Relaxed structures: Pmmn Cu3Ge(001) on P-3m1 Pr2O2S(0001)

4 cells of Cu3Ge(001) on 6 of Pr2O2S(0001), with [100] along [11-20]; the film is strained by −0.5% and −3.9% in the plane and +3.0% along its normal. The learned potential PET-MAD placed the film on the substrate, for up to three pairs of terminations. DFT then relaxed up to 6 Å on each side of the interface, with the rest of the substrate held and the rest of the film rigid, and the same atoms of each slab alone.

The interface (72 Cu, 24 Ge, 36 O, 36 Pr and 18 S atoms), relaxed in r2SCAN+rVV10:
186
Lattice="3.9969 0 0 0 20.7685 0 0 0 48" pbc="T T F"
O 3.992 2.304 7.314
O 1.994 5.766 7.314
O 3.992 9.227 7.314
O 1.994 12.689 7.314
O 3.992 16.15 7.314
O 1.994 19.611 7.314
Pr 1.993 1.151 7.899
Pr 3.991 4.613 7.899
Pr 1.993 8.074 7.899
Pr 3.991 11.536 7.899
Pr 1.993 14.997 7.899
Pr 3.991 18.458 7.899
S 3.992 0.001 9.881
S 1.994 3.462 9.881
S 3.992 6.924 9.881
S 1.994 10.385 9.881
S 3.992 13.847 9.881
S 1.994 17.308 9.881
Pr 3.991 2.305 11.85
Pr 1.992 5.766 11.85
Pr 3.991 9.228 11.85
Pr 1.992 12.689 11.85
Pr 3.991 16.151 11.85
Pr 1.992 19.612 11.85
O 1.998 1.154 12.502
O 0 4.615 12.502
O 1.998 8.077 12.502
O 0 11.538 12.502
O 1.998 14.999 12.502
O 0 18.461 12.502
O 0 2.308 14.275
O 1.998 5.769 14.275
O 0 9.23 14.275
O 1.998 12.692 14.275
O 0 16.153 14.275
O 1.998 19.615 14.275
Pr 1.998 1.154 14.898
Pr 0 4.615 14.898
Pr 1.998 8.077 14.898
Pr 0 11.538 14.898
Pr 1.998 14.999 14.898
Pr 0 18.461 14.898
S 0 0 16.821
S 1.998 3.461 16.821
S 0 6.923 16.821
S 1.998 10.384 16.821
S 0 13.846 16.821
S 1.998 17.307 16.821
Pr 0 2.308 18.743
Pr 1.998 5.769 18.743
Pr 0 9.23 18.743
Pr 1.998 12.692 18.743
Pr 0 16.153 18.743
Pr 1.998 19.615 18.743
O 1.998 1.154 19.366
O 0 4.615 19.366
O 1.998 8.077 19.366
O 0 11.538 19.366
O 1.998 14.999 19.366
O 0 18.461 19.366
O 0 2.308 21.14
O 1.998 5.769 21.14
O 0 9.23 21.14
O 1.998 12.692 21.14
O 0 16.153 21.14
O 1.998 19.615 21.14
Pr 1.999 1.147 21.773
Pr 0 4.621 21.766
Pr 1.999 8.089 21.76
Pr 0 11.539 21.761
Pr 1.999 15.001 21.765
Pr 0 18.446 21.786
S 1.999 10.337 23.622
S 0.001 0.046 23.736
S 2 3.444 23.723
S 0 6.961 23.698
S 0 13.906 23.658
S 1.999 17.243 23.734
Pr 1.999 12.63 25.466
Pr 1.999 5.84 25.612
Pr 0.002 9.306 25.641
Pr 2 19.497 25.615
Pr 0.002 2.429 25.656
Pr 0.002 16.105 25.783
O 0 11.558 25.968
O 0.001 18.425 26.05
O 0 4.666 26.066
O 2 8.227 26.303
O 2 14.817 26.315
O 2.001 1.182 26.355
Ge 2.006 1.157 28.274
Cu 2.006 8.874 28.294
Cu 2.006 14.262 28.279
Ge 2.007 11.521 28.526
Ge 2.007 16.916 28.502
Cu 2.007 3.732 28.677
Ge 2.007 6.279 28.716
Cu 2.007 19.422 28.781
Cu 0.008 2.407 29.189
Cu 0.008 7.638 29.247
Cu 0.008 10.205 29.176
Cu 0.008 12.886 29.158
Cu 0.008 15.544 29.216
Cu 0.009 5.037 29.34
Cu 0.009 18.078 29.341
Cu 0.009 20.729 29.269
Cu 2.007 12.904 30.648
Cu 2.007 10.267 30.706
Cu 2.007 15.441 30.66
Cu 2.007 2.434 30.812
Cu 2.007 7.712 30.751
Cu 2.008 5.058 30.91
Cu 2.008 18.016 30.87
Cu 2.008 20.673 30.911
Ge 0.009 3.726 31.515
Ge 0.009 8.998 31.518
Cu 0.009 11.584 31.504
Ge 0.009 14.161 31.481
Ge 0.009 19.355 31.528
Cu 0.009 1.185 31.599
Cu 0.009 6.406 31.609
Cu 0.009 16.703 31.609
Cu 2.008 14.15 33.041
Cu 2.008 3.775 33.13
Cu 2.008 8.97 33.071
Ge 2.008 11.563 33.124
Cu 2.008 19.326 33.138
Ge 2.008 1.178 33.166
Ge 2.008 6.379 33.173
Ge 2.008 16.736 33.158
Cu 0.009 2.464 33.907
Cu 0.01 5.075 33.905
Cu 0.009 7.656 33.907
Cu 0.01 10.267 33.905
Cu 0.009 12.848 33.907
Cu 0.01 15.459 33.905
Cu 0.009 18.04 33.907
Cu 0.01 20.651 33.905
Cu 2.007 2.481 35.413
Cu 2.009 5.058 35.41
Cu 2.007 7.673 35.413
Cu 2.009 10.251 35.41
Cu 2.007 12.865 35.413
Cu 2.009 15.443 35.41
Cu 2.007 18.057 35.413
Cu 2.009 20.635 35.41
Ge 0.009 3.769 36.116
Ge 0.009 8.961 36.116
Ge 0.009 14.153 36.116
Ge 0.009 19.345 36.116
Cu 0.009 1.173 36.204
Cu 0.009 6.365 36.204
Cu 0.009 11.557 36.204
Cu 0.009 16.75 36.204
Ge 2.009 1.175 37.727
Cu 2.007 3.772 37.678
Ge 2.009 6.368 37.727
Cu 2.007 8.964 37.678
Ge 2.009 11.56 37.727
Cu 2.007 14.156 37.678
Ge 2.009 16.752 37.727
Cu 2.007 19.348 37.678
Cu 0.009 2.488 38.437
Cu 0.009 5.053 38.436
Cu 0.009 7.68 38.437
Cu 0.009 10.245 38.436
Cu 0.009 12.872 38.437
Cu 0.009 15.437 38.436
Cu 0.009 18.064 38.437
Cu 0.009 20.63 38.436
Cu 2.006 2.496 39.977
Cu 2.008 5.047 39.978
Cu 2.006 7.688 39.977
Cu 2.008 10.24 39.978
Cu 2.006 12.88 39.977
Cu 2.008 15.432 39.978
Cu 2.006 18.072 39.977
Cu 2.008 20.624 39.978
Cu 0.009 1.173 40.626
Cu 0.009 6.365 40.626
Cu 0.009 11.558 40.626
Cu 0.009 16.75 40.626
Ge 0.008 3.771 40.719
Ge 0.008 8.963 40.719
Ge 0.008 14.155 40.719
Ge 0.008 19.347 40.719

The strained slab of Pmmn Cu3Ge(001) alone (72 Cu and 24 Ge atoms), relaxed in r2SCAN+rVV10:
96
Lattice="3.9969 0 0 0 20.7685 0 0 0 25.6" pbc="T T F"
Ge 2.011 1.174 6.623
Ge 2.011 6.366 6.623
Ge 2.011 11.558 6.622
Ge 2.011 16.75 6.622
Cu 2.011 3.771 6.774
Cu 2.011 8.963 6.772
Cu 2.011 14.155 6.772
Cu 2.011 19.346 6.773
Cu 0.013 2.441 7.412
Cu 0.013 5.1 7.414
Cu 0.013 7.633 7.412
Cu 0.013 10.292 7.413
Cu 0.013 12.825 7.412
Cu 0.013 15.484 7.412
Cu 0.013 18.017 7.412
Cu 0.013 20.676 7.412
Cu 2.011 2.457 8.942
Cu 2.011 5.082 8.945
Cu 2.011 7.649 8.942
Cu 2.011 10.274 8.943
Cu 2.011 12.841 8.942
Cu 2.011 15.466 8.943
Cu 2.011 18.033 8.943
Cu 2.011 20.658 8.943
Cu 0.013 1.173 9.738
Ge 0.013 3.769 9.658
Cu 0.013 6.367 9.738
Ge 0.013 8.962 9.657
Cu 0.013 11.558 9.738
Ge 0.013 14.153 9.657
Cu 0.013 16.75 9.738
Ge 0.013 19.346 9.657
Cu 2.011 3.768 11.237
Cu 2.011 8.96 11.237
Cu 2.011 14.152 11.237
Cu 2.011 19.344 11.237
Ge 2.011 1.172 11.307
Ge 2.011 6.365 11.307
Ge 2.011 11.557 11.307
Ge 2.011 16.749 11.307
Cu 0.012 2.462 12.049
Cu 0.014 5.074 12.048
Cu 0.012 7.654 12.049
Cu 0.014 10.266 12.048
Cu 0.012 12.847 12.049
Cu 0.014 15.458 12.048
Cu 0.012 18.039 12.049
Cu 0.014 20.65 12.048
Cu 2.01 2.479 13.556
Cu 2.012 5.057 13.553
Cu 2.01 7.671 13.556
Cu 2.012 10.249 13.553
Cu 2.01 12.863 13.556
Cu 2.012 15.441 13.553
Cu 2.01 18.056 13.556
Cu 2.012 20.633 13.553
Cu 0.013 1.172 14.347
Ge 0.013 3.768 14.259
Cu 0.013 6.364 14.347
Ge 0.013 8.96 14.259
Cu 0.013 11.556 14.347
Ge 0.013 14.152 14.259
Cu 0.013 16.748 14.347
Ge 0.013 19.344 14.259
Cu 2.01 3.771 15.82
Cu 2.01 8.963 15.82
Cu 2.01 14.155 15.82
Cu 2.01 19.347 15.82
Ge 2.012 1.174 15.87
Ge 2.012 6.366 15.87
Ge 2.012 11.558 15.87
Ge 2.012 16.75 15.87
Cu 0.012 2.487 16.58
Cu 0.013 5.052 16.579
Cu 0.012 7.679 16.58
Cu 0.013 10.244 16.579
Cu 0.012 12.871 16.58
Cu 0.013 15.436 16.579
Cu 0.012 18.063 16.58
Cu 0.013 20.628 16.579
Cu 2.01 2.494 18.12
Cu 2.011 5.046 18.121
Cu 2.01 7.687 18.12
Cu 2.011 10.238 18.121
Cu 2.01 12.879 18.12
Cu 2.011 15.43 18.121
Cu 2.01 18.071 18.12
Cu 2.011 20.622 18.121
Cu 0.013 1.172 18.768
Cu 0.013 6.364 18.768
Cu 0.013 11.556 18.768
Cu 0.013 16.748 18.768
Ge 0.011 3.769 18.862
Ge 0.011 8.961 18.862
Ge 0.011 14.153 18.862
Ge 0.011 19.346 18.862

The interface (72 Cu, 24 Ge, 36 O, 36 Pr and 18 S atoms), relaxed in r2SCAN+rVV10:
186
Lattice="3.9969 0 0 0 20.7685 0 0 0 48" pbc="T T F"
O 3.992 2.304 7.412
O 1.994 5.766 7.412
O 3.992 9.227 7.412
O 1.994 12.689 7.412
O 3.992 16.15 7.412
O 1.994 19.611 7.412
Pr 1.993 1.151 7.997
Pr 3.991 4.613 7.997
Pr 1.993 8.074 7.997
Pr 3.991 11.536 7.997
Pr 1.993 14.997 7.997
Pr 3.991 18.458 7.997
S 3.992 0.001 9.98
S 1.994 3.462 9.98
S 3.992 6.924 9.98
S 1.994 10.385 9.98
S 3.992 13.847 9.98
S 1.994 17.308 9.98
Pr 3.991 2.305 11.948
Pr 1.992 5.766 11.948
Pr 3.991 9.228 11.948
Pr 1.992 12.689 11.948
Pr 3.991 16.151 11.948
Pr 1.992 19.612 11.948
O 1.998 1.154 12.6
O 0 4.615 12.6
O 1.998 8.077 12.6
O 0 11.538 12.6
O 1.998 14.999 12.6
O 0 18.461 12.6
O 0 2.308 14.374
O 1.998 5.769 14.374
O 0 9.23 14.374
O 1.998 12.692 14.374
O 0 16.153 14.374
O 1.998 19.615 14.374
Pr 1.998 1.154 14.997
Pr 0 4.615 14.997
Pr 1.998 8.077 14.997
Pr 0 11.538 14.997
Pr 1.998 14.999 14.997
Pr 0 18.461 14.997
S 0 0 16.919
S 1.998 3.461 16.919
S 0 6.923 16.919
S 1.998 10.384 16.919
S 0 13.846 16.919
S 1.998 17.307 16.919
Pr 0 2.308 18.841
Pr 1.998 5.769 18.841
Pr 0 9.23 18.841
Pr 1.998 12.692 18.841
Pr 0 16.153 18.841
Pr 1.998 19.615 18.841
O 1.998 1.154 19.465
O 0 4.615 19.465
O 1.998 8.077 19.465
O 0 11.538 19.465
O 1.998 14.999 19.465
O 0 18.461 19.465
O 0 2.308 21.238
O 1.998 5.769 21.238
O 0 9.23 21.238
O 1.998 12.692 21.238
O 0 16.153 21.238
O 1.998 19.615 21.238
Pr 1.998 1.165 21.864
Pr 0 4.624 21.877
Pr 1.998 8.077 21.864
Pr 0 11.526 21.857
Pr 1.998 14.998 21.858
Pr 0 18.451 21.873
S 1.998 10.346 23.734
S 1.998 3.445 23.784
S 0 6.961 23.797
S 0 13.877 23.753
S 1.998 17.281 23.849
S 3.996 20.759 23.823
Pr 1.999 12.601 25.602
Pr 1.999 5.802 25.738
Pr 3.996 9.278 25.744
Pr 1.997 19.664 25.707
Pr 3.996 2.395 25.763
Pr 3.996 16.018 25.778
O 0.001 4.657 26.135
O 0 11.545 26.09
O 1.998 1.175 26.285
O 1.998 14.87 26.319
O 3.996 18.416 26.264
O 1.998 8.175 26.386
Ge 3.994 18.278 28.191
Cu 1.996 1.232 28.297
Cu 1.995 8.97 28.322
Cu 1.995 14.377 28.315
Cu 1.995 3.84 28.666
Cu 1.995 11.644 28.662
Cu 1.996 16.968 28.657
Cu 1.995 6.414 28.807
Cu 1.996 19.419 28.8
Ge 3.993 13.03 29.08
Ge 3.994 2.501 29.164
Cu 3.993 5.122 29.248
Ge 3.994 7.74 29.203
Cu 3.994 10.278 29.187
Cu 3.994 15.688 29.223
Cu 3.994 20.707 29.248
Ge 1.995 15.598 30.747
Cu 1.995 2.472 30.783
Cu 1.995 7.817 30.841
Ge 1.995 10.339 30.769
Cu 1.995 13.034 30.751
Ge 1.995 20.693 30.84
Ge 1.995 5.122 30.913
Cu 1.994 18.112 30.971
Cu 3.993 3.8 31.538
Cu 3.993 11.69 31.467
Cu 3.993 14.258 31.518
Cu 3.993 1.233 31.557
Cu 3.993 6.461 31.567
Cu 3.993 9.101 31.587
Cu 3.993 16.795 31.635
Cu 3.993 19.441 31.618
Cu 1.995 11.668 33.044
Cu 1.995 14.248 33.037
Cu 1.995 1.247 33.067
Cu 1.995 3.823 33.097
Cu 1.995 6.465 33.107
Cu 1.995 9.053 33.1
Cu 1.995 16.824 33.141
Cu 1.995 19.421 33.141
Ge 3.993 2.554 33.836
Ge 3.993 7.746 33.836
Ge 3.993 12.938 33.836
Ge 3.993 18.131 33.836
Cu 3.993 5.15 33.879
Cu 3.993 10.342 33.879
Cu 3.993 15.534 33.879
Cu 3.993 20.726 33.879
Cu 1.995 2.554 35.396
Ge 1.995 5.15 35.438
Cu 1.995 7.746 35.396
Ge 1.995 10.342 35.438
Cu 1.995 12.938 35.396
Ge 1.995 15.534 35.438
Cu 1.995 18.131 35.396
Ge 1.995 20.726 35.438
Cu 3.992 1.252 36.147
Cu 3.993 3.855 36.145
Cu 3.992 6.444 36.147
Cu 3.993 9.047 36.145
Cu 3.992 11.637 36.147
Cu 3.993 14.24 36.145
Cu 3.992 16.829 36.147
Cu 3.993 19.432 36.145
Cu 1.992 1.251 37.698
Cu 1.993 3.856 37.695
Cu 1.992 6.443 37.698
Cu 1.993 9.048 37.695
Cu 1.992 11.635 37.698
Cu 1.993 14.24 37.695
Cu 1.992 16.827 37.698
Cu 1.993 19.432 37.695
Ge 3.991 2.553 38.368
Cu 3.991 5.149 38.373
Ge 3.991 7.745 38.368
Cu 3.991 10.341 38.373
Ge 3.991 12.938 38.368
Cu 3.991 15.533 38.373
Ge 3.991 18.13 38.368
Cu 3.991 20.725 38.373
Cu 1.993 2.555 39.972
Cu 1.993 7.748 39.972
Cu 1.993 12.94 39.972
Cu 1.993 18.132 39.972
Ge 1.992 5.151 40.142
Ge 1.992 10.343 40.142
Ge 1.992 15.536 40.142
Ge 1.992 20.728 40.142
Cu 3.99 1.258 40.571
Cu 3.99 3.849 40.571
Cu 3.99 6.45 40.571
Cu 3.99 9.041 40.571
Cu 3.99 11.643 40.571
Cu 3.99 14.233 40.571
Cu 3.99 16.835 40.571
Cu 3.99 19.425 40.571

The strained slab of Pmmn Cu3Ge(001) alone (72 Cu and 24 Ge atoms), relaxed in r2SCAN+rVV10:
96
Lattice="3.9969 0 0 0 20.7685 0 0 0 25.6" pbc="T T F"
Cu 1.992 1.195 6.828
Cu 1.992 3.81 6.828
Cu 1.992 6.388 6.828
Cu 1.992 9.002 6.828
Cu 1.992 11.58 6.828
Cu 1.992 14.194 6.828
Cu 1.992 16.772 6.829
Cu 1.992 19.386 6.828
Ge 3.99 2.502 7.219
Ge 3.99 7.694 7.219
Ge 3.99 12.887 7.219
Ge 3.99 18.079 7.22
Cu 3.99 5.099 7.43
Cu 3.99 10.291 7.429
Cu 3.99 15.482 7.43
Cu 3.99 20.675 7.43
Cu 1.993 2.503 9.032
Ge 1.993 5.099 9.031
Cu 1.993 7.695 9.032
Ge 1.993 10.291 9.031
Cu 1.993 12.887 9.032
Ge 1.993 15.483 9.031
Cu 1.993 18.079 9.032
Ge 1.993 20.675 9.031
Cu 3.992 1.211 9.729
Cu 3.992 3.795 9.728
Cu 3.992 6.403 9.729
Cu 3.992 8.987 9.729
Cu 3.992 11.595 9.728
Cu 3.992 14.179 9.729
Cu 3.992 16.788 9.728
Cu 3.992 19.371 9.729
Cu 1.994 1.214 11.276
Cu 1.994 3.792 11.275
Cu 1.994 6.406 11.276
Cu 1.994 8.984 11.275
Cu 1.994 11.598 11.276
Cu 1.994 14.176 11.276
Cu 1.994 16.79 11.275
Cu 1.994 19.368 11.276
Ge 3.993 2.503 12.002
Cu 3.993 5.099 12.046
Ge 3.993 7.695 12.002
Cu 3.993 10.291 12.046
Ge 3.993 12.887 12.002
Cu 3.993 15.483 12.046
Ge 3.993 18.079 12.002
Cu 3.993 20.675 12.046
Cu 1.994 2.503 13.562
Ge 1.994 5.099 13.605
Cu 1.994 7.695 13.562
Ge 1.994 10.291 13.605
Cu 1.994 12.887 13.562
Ge 1.994 15.483 13.605
Cu 1.994 18.079 13.562
Ge 1.994 20.675 13.605
Cu 3.991 1.201 14.314
Cu 3.992 3.804 14.312
Cu 3.991 6.393 14.314
Cu 3.992 8.996 14.312
Cu 3.991 11.585 14.314
Cu 3.992 14.188 14.312
Cu 3.991 16.777 14.314
Cu 3.992 19.38 14.312
Cu 1.992 1.2 15.864
Cu 1.992 3.804 15.862
Cu 1.992 6.392 15.864
Cu 1.992 8.996 15.862
Cu 1.992 11.584 15.864
Cu 1.992 14.188 15.862
Cu 1.992 16.776 15.864
Cu 1.992 19.381 15.862
Ge 3.991 2.502 16.535
Cu 3.991 5.098 16.54
Ge 3.991 7.694 16.535
Cu 3.991 10.29 16.54
Ge 3.991 12.886 16.535
Cu 3.991 15.482 16.54
Ge 3.991 18.078 16.535
Cu 3.991 20.674 16.54
Cu 1.992 2.504 18.139
Cu 1.992 7.696 18.139
Cu 1.992 12.888 18.139
Cu 1.992 18.081 18.139
Ge 1.992 5.1 18.308
Ge 1.992 10.292 18.308
Ge 1.992 15.484 18.308
Ge 1.992 20.676 18.308
Cu 3.989 1.207 18.737
Cu 3.99 3.798 18.737
Cu 3.989 6.399 18.737
Cu 3.99 8.99 18.737
Cu 3.989 11.591 18.737
Cu 3.99 14.182 18.737
Cu 3.989 16.783 18.737
Cu 3.99 19.374 18.737
